Relaxed surfaces of Co3GeSn2 (P6/mmm)

Miller indices refer to the conventional cell with roughly a = 5.1 Å, c = 4.3 Å. A slab's termination, or an adsorbate's site, needn't be the most stable one. Unless it was free, the lattice is the bulk crystal's, which may come from another functional.

A (20-21) slab (18 Co, 6 Ge and 12 Sn atoms), relaxed in r2SCAN with the first 12 atoms held:
36
Lattice="4.9737 0 0 2.4869 9.8166 0 0 0 24.8779" pbc="T T F"
Sn 4.974 0.564 11.13
Co 1.243 2.858 11.441
Co 3.73 2.858 11.441
Co 2.487 7.767 11.441
Ge 4.974 7.767 11.441
Sn 2.487 5.153 11.753
Sn 4.974 4.448 13.125
Ge 2.487 1.833 13.437
Co 4.974 1.833 13.437
Co 3.73 6.742 13.437
Co 6.217 6.742 13.437
Sn 2.487 9.036 13.748
Sn 2.487 2.77 6.989
Sn 4.974 7.317 7.411
Co 2.487 0.102 7.457
Ge 2.487 9.732 7.601
Co 3.825 4.934 7.67
Co 6.122 4.934 7.67
Sn 2.487 6.617 9.08
Ge 4.974 3.831 9.494
Co 2.487 3.895 9.48
Co 3.776 8.809 9.5
Co 6.172 8.809 9.5
Sn 2.487 1.332 9.694
Sn 4.974 8.269 15.184
Co 1.289 0.792 15.378
Co 3.685 0.792 15.378
Co 4.974 5.706 15.398
Ge 2.487 5.77 15.384
Sn 4.974 2.983 15.798
Co 1.338 4.666 17.208
Co 3.635 4.666 17.208
Ge 2.487 9.684 17.277
Co 4.974 9.498 17.421
Sn 2.487 2.282 17.466
Sn 4.974 6.83 17.889
